Relaxed structures: amorphous SiO2/HfO2 with an oxide layer of 75% Ce and 25% Zr

Each slab has the added oxide between SiO2 below and HfO2 above. Learned potentials melted, quenched and relaxed it. DFT then relaxed only its middle, for up to 12 steps.

A slab (Ce6Hf24O112Si24Zr2), relaxed in r2SCAN:
168
Lattice="10.5 0 0 0 10.5 0 0 0 29" pbc="T T F"
O 4.412 6.795 5.068
O 7.144 5.593 5.169
O 6.762 8.245 5.207
O 9.366 8.758 5.216
O 7.743 0.365 5.402
O 1.712 7.989 5.398
O 1.966 5.513 5.604
Si 6.051 6.814 5.583
O 9.973 4.476 5.65
Si 2.872 6.86 5.788
Si 7.913 9.271 5.796
O 7.751 3.126 5.947
Si 8.308 4.665 5.973
Si 0.274 8.526 6.036
O 5.55 1.588 6.077
Si 7.18 1.645 6.277
Si 0.908 4.649 6.51
O 0.64 10.018 6.527
O 3.124 0.401 6.628
O 1.903 3.441 7.033
Si 4.538 0.977 7.195
O 5.881 6.712 7.195
O 10.245 7.582 7.235
O 8.402 5.485 7.37
O 3.268 7.054 7.366
O 7.734 9.245 7.445
Si 1.796 0.036 7.498
O 4.245 4.676 7.57
O 7.498 1.3 7.855
O 0.429 5.288 7.942
Si 3.195 3.532 8.045
Si 4.544 6.226 7.953
Si 9.655 6.299 8.02
O 5.365 10.351 8.046
O 4.045 2.17 8.153
O 1.057 1.199 8.393
Si 6.973 10.341 8.404
O 2.264 9.379 8.544
O 2.405 3.325 9.507
O 9.274 6.917 9.455
O 4.742 6.408 9.559
Si 1.417 2.012 9.756
O 7.299 10.133 9.935
Si 2.106 9.595 10.174
O 10.496 2.507 10.326
O 0.719 8.73 10.496
O 2.075 0.711 10.571
Si 10.043 7.61 10.711
Ce 8.705 1.444 11.036
O 6.016 1.725 11.032
O 5.219 4.348 11.095
Si 4.726 5.902 11.129
O 3.291 8.962 11.058
O 7.809 3.576 11.29
O 0.308 6.373 11.415
Si 6.237 3.211 11.618
Ce 5.472 10.072 11.621
O 8.926 8.187 11.721
O 3.273 6.04 11.795
O 9.84 0.058 12.071
O 5.769 6.765 12.089
Ce 9.633 4.791 12.551
O 7.445 10.24 12.589
O 9.695 2.543 12.819
Ce 2.049 7.522 12.794
Si 8.857 9.449 12.771
O 6.117 3.001 13.243
O 7.99 5.899 13.23
O 4.774 9.804 13.405
Si 6.517 6.55 13.572
O 1.425 9.422 13.604
O 0.557 5.801 13.896
O 9.208 8.998 14.261
Si 9.983 2.184 14.382
O 3.384 7.505 14.424
O 0.93 1.458 14.513
O 5.811 5.328 14.467
O 6.374 7.877 14.48
Si 5.678 3.704 14.628
O 9.672 3.694 14.937
Si 1.589 10.455 14.857
O 8.745 1.306 14.998
O 4.19 3.586 15.159
Zr 4.678 8.942 15.338
O 3.108 10.294 15.413
O 6.701 3.063 15.781
Zr 10.313 5.419 15.818
Ce 3.404 5.481 15.808
O 6.448 0.299 15.947
Si 7.448 1.554 15.922
O 1.533 4.199 16.148
O 8.727 6.738 16.088
Hf 9.625 8.528 16.14
O 0.646 10.059 16.145
O 0.832 7.176 16.247
O 4.726 7.061 16.439
O 7.869 1.742 17.532
Ce 6.667 6.918 17.539
O 7.982 8.962 17.492
O 5.204 9.078 17.619
O 5.163 4.919 17.708
O 2.541 1.735 17.841
O 7.775 5.03 17.808
O 0.068 1.835 17.874
O 10.499 5.237 17.943
O 2.609 5.507 17.915
O 2.495 8.762 17.936
O 5.352 1.756 18.046
Hf 6.516 0.028 18.112
Hf 1.394 3.461 18.095
O 10.459 8.747 18.09
Hf 1.371 0.05 18.153
Hf 6.516 3.458 18.216
Hf 1.351 7.116 18.351
Hf 3.89 1.76 19.425
Hf 9.267 1.763 19.389
Hf 9.121 5.213 19.417
Hf 4.012 5.337 19.427
O 8.058 7.032 19.374
Hf 3.978 8.77 19.372
O 8.029 0.063 19.542
O 2.844 3.565 19.545
Hf 9.063 8.781 19.476
O 8.03 3.387 19.624
O 5.348 7.024 19.643
O 2.828 0.021 19.657
O 0.103 0.073 19.837
O 0.085 3.52 19.836
O 2.821 7.067 19.806
O 5.365 3.593 19.901
O 0.034 6.973 19.908
O 5.36 10.43 19.865
O 4.199 1.772 21.538
O 9.453 1.771 21.514
O 4.198 5.271 21.536
O 9.451 5.27 21.514
O 4.198 8.771 21.537
O 9.451 8.77 21.514
O 1.481 1.764 21.723
O 6.726 1.773 21.721
O 1.479 5.266 21.72
O 6.725 5.271 21.722
O 1.48 8.767 21.723
O 6.723 8.772 21.724
Hf 0.366 0.016 22.002
Hf 5.61 0.022 22.019
Hf 0.366 3.515 21.999
Hf 5.61 3.521 22.02
Hf 0.365 7.016 21.999
Hf 5.61 7.02 22.019
Hf 2.946 1.765 23.121
Hf 8.203 1.77 23.101
Hf 2.945 5.265 23.118
Hf 8.203 5.269 23.101
Hf 2.946 8.765 23.12
Hf 8.202 8.77 23.101
O 1.798 0.015 23.541
O 4.241 0.019 23.493
O 7.055 0.023 23.536
O 9.493 0.02 23.469
O 1.798 3.515 23.536
O 4.241 3.519 23.495
O 7.056 3.522 23.537
O 9.496 3.517 23.469
O 1.798 7.015 23.537
O 4.241 7.017 23.494
O 7.056 7.02 23.535
O 9.495 7.021 23.468

A slab (Ce6Hf24O112Si24Zr2), relaxed in r2SCAN:
168
Lattice="10.5 0 0 0 10.5 0 0 0 29" pbc="T T F"
O 7.545 0.778 5.027
O 10.329 0.141 5.143
O 1.851 8.677 5.255
O 4.796 1.503 5.371
O 2.276 0.732 5.521
O 6.737 3.185 5.539
O 2.401 5.958 5.473
Si 8.825 0.057 5.755
Si 6.364 1.635 5.784
O 4.416 7.71 5.756
O 8.548 8.969 5.75
Si 1.202 10.078 5.848
Si 2.773 7.508 5.908
O 2.776 3.269 6.031
O 6.147 5.694 5.95
Si 3.366 1.736 6.138
Si 2.027 4.667 6.44
O 0.393 4.509 6.487
Si 6.69 4.343 6.651
O 9.346 6.672 6.691
Si 5.548 6.995 6.712
Si 8.456 7.984 7.016
O 8.212 4.478 7.194
O 6.854 7.806 7.224
O 8.913 0.657 7.287
Si 9.656 5.201 7.302
O 6.475 1.238 7.366
O 0.888 9.844 7.439
O 2.497 7.604 7.508
O 3.584 1.217 7.653
O 5.593 3.934 7.793
O 2.55 5.073 7.928
O 4.798 6.534 8.072
Si 7.773 1.135 8.349
O 9.142 8.653 8.32
Si 3.217 6.475 8.418
Si 0.05 9.358 8.741
O 10.115 5.268 8.85
Si 4.047 1.132 9.2
O 8.311 2.374 9.213
O 7.276 0.061 9.444
Si 5.511 3.773 9.383
O 5.195 2.215 9.612
O 4.686 10.2 9.636
O 10.072 0.103 9.687
O 1.013 8.495 9.737
O 6.905 4.332 10.011
O 3.017 6.718 9.993
O 2.715 1.513 10.055
O 4.449 4.584 10.276
Si 6.118 9.983 10.43
Si 8.036 3.294 10.513
Si 10.046 5.353 10.458
O 6.559 8.516 10.875
O 9.378 3.983 10.98
O 1.073 5.18 10.981
O 9.269 6.634 11.001
Si 9.958 0.221 11.305
Si 2.262 6.174 11.304
Si 1.268 8.766 11.334
Si 2.127 1.102 11.495
O 2.33 9.964 11.617
O 0.53 1.386 11.654
O 6.004 0.396 11.815
Si 4.803 4.955 11.829
O 7.416 2.652 11.858
O 10.364 9.275 11.933
O 8.544 0.392 11.973
O 1.741 7.457 12.117
O 5.703 6.204 12.171
Ce 7.641 7.306 12.333
O 3.269 5.426 12.359
Si 7.243 1.166 12.503
O 2.893 1.663 12.773
O 5.094 3.699 12.786
O 8.06 5.468 13.447
O 3.876 8.843 13.72
O 7.273 1.401 14.074
Zr 3.02 0.041 14.224
Ce 3.222 3.724 14.225
O 6.448 7.869 14.15
Ce 7.079 3.944 14.35
O 1.279 3.184 14.61
O 1.257 9.968 14.615
Ce 4.365 7.107 14.662
O 9.163 8.542 14.888
O 3.893 1.914 15.065
O 5.14 4.837 15.223
O 2.541 5.635 15.454
O 8.773 3.158 15.553
O 10.035 0.958 15.957
Ce 7.434 8.16 16.02
Hf 8.003 1.185 16.145
Hf 0.13 2.894 16.116
Hf 0.113 9.342 16.143
O 3.66 10.215 16.161
O 6.402 10.437 16.224
O 6.481 2.681 16.26
Hf 4.989 1.344 16.626
O 7.605 5.92 16.559
O 5.267 7.173 16.558
O 2.028 8.173 16.677
Hf 1.476 6.289 17.01
O 8.736 9.687 17.141
O 10.142 7.325 17.223
O 10.479 4.73 17.31
Ce 5.701 5.007 17.507
O 1.099 2.444 17.811
O 4.506 3.141 17.922
Hf 3.003 9.568 17.943
O 1.071 10.208 17.86
Hf 8.868 6.047 18.184
O 7.897 1.26 18.253
O 4.447 0.569 18.368
O 7.683 4.313 18.457
O 2.163 5.538 18.692
O 7.61 7.782 18.73
O 3.996 8.087 18.828
Hf 8.107 9.8 19.061
Hf 0.886 4.047 19.241
Hf 0.904 1.065 19.355
Zr 7.947 2.782 19.634
Hf 4.226 2.083 19.65
O 5.871 5.905 19.668
O 9.981 2.561 19.781
O 2.654 0.145 19.903
O 2.354 2.741 19.889
O 9.829 5.355 19.856
Hf 5.529 7.898 19.869
O 6.275 9.853 19.878
O 9.764 10.418 19.923
O 6.123 2.329 20.168
O 0.965 3.879 21.532
O 4.466 3.879 21.529
O 7.969 3.881 21.527
O 0.958 9.13 21.524
O 4.467 9.129 21.524
O 7.977 9.131 21.524
O 0.965 1.157 21.718
O 4.467 1.154 21.72
O 7.968 1.157 21.715
O 0.964 6.405 21.72
O 4.465 6.404 21.721
O 7.966 6.406 21.716
Hf 2.714 0.043 22.007
Hf 6.219 0.042 22.006
Hf 9.716 0.038 22.009
Hf 2.713 5.289 22.014
Hf 6.216 5.29 22.011
Hf 9.714 5.288 22.012
Hf 0.965 2.623 23.113
Hf 4.467 2.626 23.111
Hf 7.968 2.624 23.109
Hf 0.963 7.877 23.108
Hf 4.466 7.876 23.108
Hf 7.968 7.876 23.107
O 2.716 1.477 23.535
O 6.217 1.477 23.534
O 9.716 1.473 23.537
O 2.716 3.919 23.487
O 6.218 3.918 23.482
O 9.712 3.916 23.485
O 2.714 6.73 23.536
O 6.216 6.729 23.534
O 9.713 6.725 23.536
O 2.712 9.169 23.475
O 6.219 9.169 23.476
O 9.717 9.168 23.487

A slab (Ce6Hf24O112Si24Zr2), relaxed in r2SCAN:
168
Lattice="10.5 0 0 0 10.5 0 0 0 29" pbc="T T F"
O 3.939 5.173 5.09
O 6.318 6.711 5.067
O 8.316 8.392 5.246
O 1.421 1.264 5.321
O 9.181 1.003 5.387
O 1.202 4.577 5.386
O 3.978 0.631 5.522
O 0.269 9.429 5.522
O 8.992 4.563 5.584
O 10.44 6.802 5.593
O 5.67 9.144 5.554
O 6.534 1.057 5.746
Si 5.37 5.598 5.759
Si 6.825 8.054 5.828
Si 0.126 0.5 5.905
O 6.305 4.277 5.915
Si 2.709 4.539 5.978
Si 9.786 8.22 5.952
Si 10.389 5.257 6.066
Si 5.329 0.082 6.196
Si 2.78 1.459 6.19
O 3.137 3.019 6.275
Si 7.97 1.132 6.469
Si 7.769 4.099 6.574
O 8.038 2.604 7.104
O 4.993 6.322 7.159
O 2.613 5.385 7.362
O 0.086 0.824 7.517
O 7.034 8.044 7.457
O 9.595 8.329 7.567
O 8.042 10.459 7.58
O 2.591 0.856 7.691
O 10.423 5.112 7.701
O 5.168 0.045 7.819
O 7.86 4.992 7.923
Si 8.206 8.943 8.146
Si 3.793 6.082 8.203
Si 1.27 0.757 8.618
Si 9.235 4.966 8.793
O 3.178 7.32 9.082
O 4.376 5.036 9.316
Si 5.473 0.153 9.446
O 1.013 2.067 9.547
O 6.989 0.748 9.614
O 9.403 3.624 9.64
O 1.321 9.979 9.584
O 8.171 8.619 9.696
O 9.068 6.165 9.92
O 6.489 6.36 9.918
O 4.427 1.142 10.156
Si 7.839 7.146 10.33
O 5.565 9.269 10.406
Si 10.302 2.594 10.471
Si 5.259 5.552 10.574
Si 2.869 7.248 10.69
O 9.351 1.296 10.873
Si 7.718 1.046 11.022
O 1.624 6.322 11.153
Si 1.553 9.935 11.191
O 2.759 3.722 11.295
O 4.254 6.647 11.373
O 2.599 8.69 11.412
O 7.062 2.418 11.504
O 5.594 4.476 11.685
Ce 4.194 2.466 11.846
O 7.457 7.673 11.826
Si 6.403 8.995 11.831
O 2.001 0.811 11.907
O 0.271 3.242 11.892
O 0.19 9.512 11.99
O 7.356 10.312 12.038
Zr 1.653 4.794 12.554
O 5.425 8.601 13.057
Ce 0.196 1.231 13.348
Ce 7.165 3.358 13.44
O 10.39 5.839 13.368
Ce 0.797 7.901 13.46
O 3.396 4.116 13.644
O 8.873 1.836 13.678
O 5.494 2.357 13.697
O 2.535 6.577 13.691
Ce 4.662 6.733 13.925
O 6.104 5.274 14.347
O 1.275 9.714 14.413
O 2.683 1.699 14.602
O 1.143 3.826 14.592
Si 2.709 3.321 14.889
O 8.245 4.307 15.294
Ce 10.09 5.331 15.493
O 0.142 7.4 15.56
O 0.181 1.213 15.713
Hf 2.122 0.307 15.917
O 8.211 6.867 16.057
O 5.101 6.738 16.178
O 3.31 3.678 16.328
Hf 6.835 5.49 16.274
O 3.537 9.63 16.482
O 8.767 10.121 16.514
Si 9.444 1.059 16.763
O 8.363 2.256 16.891
Hf 9.335 8.33 17.043
O 2.51 1.301 17.712
O 0.597 8.967 17.724
O 0.21 4.641 17.76
O 5.466 4.747 17.841
O 5.097 1.496 18.141
O 7.96 4.975 18.08
Zr 4.429 6.83 18.128
O 5.575 8.654 18.118
O 10.238 1.457 18.175
Hf 3.878 3.217 18.2
Hf 9.217 3.352 18.384
Hf 4.033 10.122 18.35
O 3.052 5.339 18.613
O 8.421 7.854 18.727
O 3.085 8.104 18.782
O 7.746 0.003 19.274
Hf 1.281 1.353 19.528
Hf 1.311 4.915 19.495
Hf 6.506 1.426 19.618
O 2.46 3.087 19.584
Hf 6.589 4.769 19.571
Hf 1.262 8.63 19.554
Hf 6.909 8.736 19.58
O 7.769 3.051 19.753
O 2.581 10.313 19.751
O 5.662 6.645 19.873
O 0.004 3.288 20.042
O 5.22 3.317 20.022
O 0.511 6.725 19.989
O 5.318 10.257 20.121
O 0.109 10.226 20.154
O 1.304 1.477 21.709
O 6.555 1.478 21.711
O 1.305 4.986 21.706
O 6.555 4.982 21.71
O 1.306 8.484 21.708
O 6.555 8.483 21.71
O 4.027 1.487 21.904
O 9.277 1.488 21.904
O 4.028 4.986 21.905
O 9.276 4.987 21.903
O 4.027 8.486 21.903
O 9.279 8.485 21.904
Hf 5.142 3.237 22.197
Hf 10.39 3.238 22.193
Hf 5.142 6.737 22.194
Hf 10.393 6.736 22.191
Hf 5.143 10.236 22.193
Hf 10.393 10.236 22.191
Hf 2.557 1.483 23.293
Hf 7.807 1.484 23.295
Hf 2.556 4.985 23.293
Hf 7.807 4.985 23.295
Hf 2.557 8.485 23.293
Hf 7.809 8.484 23.294
O 1.264 3.237 23.662
O 3.704 3.235 23.721
O 6.514 3.235 23.668
O 8.955 3.237 23.72
O 1.263 6.738 23.665
O 3.704 6.735 23.718
O 6.514 6.739 23.666
O 8.956 6.734 23.719
O 1.263 10.236 23.665
O 3.704 10.236 23.717
O 6.514 10.237 23.666
O 8.955 10.235 23.717

A slab (Ce6Hf24O112Si24Zr2), relaxed in r2SCAN:
168
Lattice="10.5 0 0 0 10.5 0 0 0 30" pbc="T T F"
O 1.486 5.811 5.373
O 2.027 2.975 5.629
O 1.448 0.438 5.667
O 0.643 8.482 5.73
O 9.312 0.175 6.048
O 3.98 1.221 6.045
O 10.128 4.132 6.126
Si 1.259 4.335 6.087
O 6.756 0.891 6.21
Si 1.515 7.2 6.282
O 5.111 9.277 6.291
Si 0.287 9.986 6.289
Si 2.407 1.551 6.363
O 3.102 7.544 6.496
Si 5.26 0.381 6.615
Si 8.188 0.898 7.022
Si 4.492 8.036 7.174
O 8.543 2.497 7.349
O 7.865 5.227 7.303
Si 9.067 4.085 7.381
O 5.612 6.841 7.37
O 1.867 4.511 7.59
O 0.76 6.857 7.689
O 0.387 9.993 7.912
O 2.063 1.444 7.993
O 5.217 0.581 8.216
Si 6.961 6.324 8.168
O 8.077 10.421 8.367
Si 0.943 5.465 8.51
O 10.018 4.666 8.633
O 7.754 7.709 8.601
O 4.125 8.691 8.631
Si 0.948 0.635 8.914
Si 4.861 9.972 9.324
Si 7.738 9.168 9.373
O 10.404 1.729 9.554
O 6.724 5.483 9.554
O 5.889 2.977 9.83
O 1.653 5.695 9.904
O 6.242 9.428 9.948
O 1.482 10.284 10.167
O 8.475 3.469 10.263
O 2.944 3.277 10.371
Si 6.961 4.074 10.359
O 3.967 0.034 10.546
Si 9.86 2.751 10.715
O 8.669 9.183 10.71
Si 1.958 4.421 10.883
O 0.513 3.785 11.19
Si 2.603 9.888 11.246
Ce 4.636 2.605 11.503
O 2.585 8.266 11.452
O 6.524 4.187 11.928
O 2.752 5.276 12.024
O 9.503 2.014 12.119
Si 2.457 6.884 12.353
Si 8.661 9.13 12.353
O 5.974 1.329 12.525
O 2.412 0.289 12.556
O 0.93 6.757 12.834
O 8.987 7.631 12.837
O 7.258 9.585 12.995
O 9.804 10.113 12.977
O 4.656 9.582 13.107
O 3.092 2.669 13.35
O 3.755 6.982 13.341
Si 9.881 1.164 13.455
O 9.296 5.108 13.492
Si 5.997 10.488 13.453
Si 9.975 6.573 13.57
Si 2.454 1.244 13.887
Ce 7.631 3.725 13.937
Si 3.975 8.448 14.06
O 0.837 1.397 14.185
O 2.438 8.677 14.52
O 8.869 1.714 14.589
O 5.609 4.081 14.673
O 6.023 0.531 14.968
Ce 3.22 4.364 15.035
O 10.313 6.92 15.129
O 3.26 0.862 15.214
O 5.108 8.278 15.171
O 1.181 4.177 15.702
O 7.861 4.505 15.863
Hf 1.185 8.29 16.032
O 4.171 5.774 16.348
O 10.306 9.619 16.257
Zr 4.942 1.147 16.538
O 4.043 3.151 16.57
Hf 5.878 4.433 16.712
Ce 9.954 1.076 16.784
Ce 10.094 5.019 16.787
O 6.442 2.476 17.145
O 2.635 9.247 17.1
Ce 4.953 7.883 17.18
O 6.526 6.258 17.373
O 1.194 6.782 17.389
O 9.374 2.919 17.481
O 5.595 10.069 17.656
O 8.425 0.683 18.309
O 1.174 1.194 18.364
O 0.919 4.435 18.616
O 8.852 5.008 18.725
O 3.659 1.2 18.814
Hf 7.737 2.668 18.863
O 8.549 8.015 18.91
Hf 2.288 10.01 18.868
O 3.381 4.617 19.006
O 3.473 7.797 18.966
O 6.233 4.256 19.119
Hf 2.08 6.221 19.139
O 6.122 8.054 19.093
Hf 2.162 2.846 19.23
Hf 7.339 6.313 19.287
Hf 7.291 9.823 19.355
O 0.828 8.914 19.528
O 6.483 1.391 19.795
O 0.614 6.316 20.446
Hf 4.721 0.926 20.547
Hf 10.049 4.482 20.463
Hf 4.703 4.654 20.515
Zr 9.817 8.069 20.481
Hf 4.707 8.011 20.586
O 0.987 3.061 20.72
O 8.55 3.109 20.68
O 5.882 6.285 20.752
O 5.819 9.727 20.825
O 3.301 9.831 20.779
O 3.718 2.796 20.877
O 8.545 9.656 20.927
O 3.355 6.257 20.974
O 8.611 6.276 20.972
O 4.53 1.052 22.621
O 9.777 1.062 22.609
O 4.534 4.554 22.619
O 9.779 4.559 22.613
O 4.534 8.047 22.624
O 9.781 8.056 22.614
O 2.003 1.047 22.805
O 7.249 1.062 22.813
O 2.004 4.547 22.807
O 7.252 4.564 22.818
O 2.008 8.046 22.812
O 7.252 8.059 22.816
Hf 3.12 2.799 23.099
Hf 8.365 2.811 23.098
Hf 3.122 6.295 23.102
Hf 8.367 6.31 23.102
Hf 3.12 9.798 23.104
Hf 8.365 9.811 23.096
Hf 0.53 1.05 24.193
Hf 5.781 1.057 24.207
Hf 0.531 4.547 24.197
Hf 5.781 4.557 24.209
Hf 0.532 8.048 24.198
Hf 5.783 8.054 24.211
O 1.679 2.796 24.62
O 4.487 2.807 24.576
O 6.93 2.808 24.629
O 9.738 2.807 24.569
O 1.676 6.294 24.621
O 4.484 6.299 24.584
O 6.929 6.311 24.635
O 9.735 6.305 24.575
O 1.675 9.797 24.621
O 4.484 9.804 24.582
O 6.927 9.808 24.626
O 9.734 9.811 24.567

A slab (Ce6Hf24O112Si24Zr2), relaxed in r2SCAN:
168
Lattice="10.5 0 0 0 10.5 0 0 0 30" pbc="T T F"
O 1.109 0.936 5.539
O 3.78 10.468 5.46
O 9.047 0.356 5.75
O 6.567 9.819 5.719
O 8.426 7.992 5.877
Si 2.573 0.771 6.22
Si 8.095 9.594 6.251
Si 10.237 1.318 6.374
O 10.096 2.97 6.384
O 6.473 6.124 6.376
Si 5.128 10.182 6.384
O 3.135 2.263 6.558
O 8.878 5.301 6.623
Si 7.968 6.648 6.733
O 5.051 3.951 6.904
O 5.435 1.147 7.066
Si 9.962 4.317 7.346
O 4.681 8.892 7.269
Si 4.541 2.48 7.354
Si 5.628 5.337 7.527
O 0.673 5.413 7.626
O 2.347 10.496 7.655
O 10.433 0.871 7.929
O 8.275 9.634 7.864
O 2.32 7.533 8.044
O 4.578 6.407 8.134
O 7.896 7.128 8.302
Si 3.906 7.888 8.283
Si 0.96 6.769 8.52
O 10.276 7.886 8.507
O 6.603 4.826 8.725
Si 1.273 0.52 8.76
O 9.624 3.639 8.793
Si 8.754 8.41 8.816
O 4.354 2.448 8.961
O 1.934 1.8 9.512
O 4.231 8.456 9.71
O 0.988 10.019 10.018
O 1.12 6.328 10.064
Si 3.425 1.876 10.157
Si 6.762 5.27 10.286
O 8.529 8.923 10.303
Si 9.31 3.617 10.372
O 6.554 6.859 10.621
O 3.881 0.368 10.735
O 8.634 2.187 10.697
O 8.25 4.824 10.738
Si 4.019 9.276 11.044
O 0.107 3.863 11.288
O 5.66 4.588 11.29
O 3.508 2.756 11.492
O 2.61 8.691 11.643
Si 1.233 9.56 11.561
O 6.371 1.361 11.823
O 5.349 8.928 11.901
Si 8.874 9.128 11.877
Ce 1.237 5.52 11.985
Si 6.347 7.654 12.018
O 10.446 8.67 12.012
Si 7.963 1.599 12.056
O 8.689 0.157 12.327
O 3.349 5.602 12.337
Si 4.876 5.216 12.589
O 7.779 8.15 12.59
O 1.495 0.218 12.673
Ce 4.811 2 13.069
O 5.665 6.599 13.067
O 8.105 2.691 13.246
O 10.421 5.583 13.629
O 5.073 4.206 13.843
O 3.83 9.998 13.924
Si 2.388 0.272 14.045
O 2.773 1.815 14.377
Ce 8.974 4.313 14.431
O 9.425 8.709 14.646
O 5.934 1.121 14.743
O 10.473 2.731 14.802
O 7.667 6.448 15.006
O 1.619 10.176 15.331
Si 8.166 7.968 15.364
O 6.829 8.903 15.388
Zr 4.958 9.496 15.585
O 7.15 4.022 15.884
Ce 5.697 5.685 15.908
Ce 1.199 2.24 16.234
O 0.957 7.015 16.211
Zr 0.193 8.991 16.196
O 4.489 7.69 16.429
Ce 6.188 2.223 16.491
O 1.793 4.377 16.609
O 9.778 4.679 16.593
O 4.685 3.922 16.672
O 10.018 0.427 16.792
O 4.529 0.518 16.773
Si 0.691 5.55 16.813
O 8.894 7.838 16.827
O 8.04 2.331 18.246
O 2.808 2.246 18.331
O 5.518 5.885 18.268
O 0.125 2.45 18.43
O 0.299 5.831 18.441
O 0.242 9.007 18.367
O 2.885 9.317 18.41
O 3.006 5.856 18.536
O 5.425 9.322 18.539
O 5.35 2.267 18.578
O 8.19 5.831 18.576
Hf 9.294 0.645 18.66
Hf 3.98 4.064 18.659
Hf 9.254 4.101 18.73
Hf 4.095 7.622 18.666
O 8.211 9.429 18.655
Hf 4.032 0.495 18.805
Hf 9.184 7.612 18.853
Hf 1.437 2.307 19.987
Hf 6.663 5.837 19.989
Hf 1.458 9.272 19.967
Hf 6.721 9.393 20.05
Hf 6.703 2.337 20.069
Hf 1.553 5.851 20.06
O 2.526 0.562 20.233
O 2.528 4.017 20.18
O 7.79 4.031 20.203
O 2.595 7.608 20.23
O 0.013 0.543 20.318
O 7.798 0.698 20.263
O 7.748 7.595 20.306
O 10.472 4.111 20.409
O 5.219 4.153 20.361
O 5.234 7.487 20.401
O 5.251 0.558 20.483
O 0.034 7.524 20.463
O 1.125 2.319 22.11
O 6.378 2.319 22.116
O 1.128 5.815 22.108
O 6.377 5.82 22.117
O 1.127 9.316 22.11
O 6.38 9.316 22.114
O 3.852 2.321 22.312
O 9.098 2.32 22.304
O 3.85 5.822 22.311
O 9.1 5.822 22.303
O 3.85 9.323 22.312
O 9.102 9.32 22.304
Hf 4.966 0.572 22.603
Hf 10.215 0.572 22.592
Hf 4.966 4.073 22.601
Hf 10.215 4.071 22.59
Hf 4.964 7.574 22.602
Hf 10.216 7.571 22.591
Hf 2.379 2.32 23.696
Hf 7.632 2.318 23.698
Hf 2.378 5.819 23.697
Hf 7.633 5.821 23.698
Hf 2.377 9.32 23.698
Hf 7.634 9.317 23.698
O 1.086 0.57 24.065
O 3.526 0.571 24.127
O 6.34 0.57 24.073
O 8.781 0.569 24.119
O 1.085 4.071 24.064
O 3.527 4.071 24.124
O 6.339 4.073 24.073
O 8.779 4.071 24.116
O 1.085 7.571 24.065
O 3.524 7.571 24.125
O 6.338 7.575 24.072
O 8.781 7.569 24.121
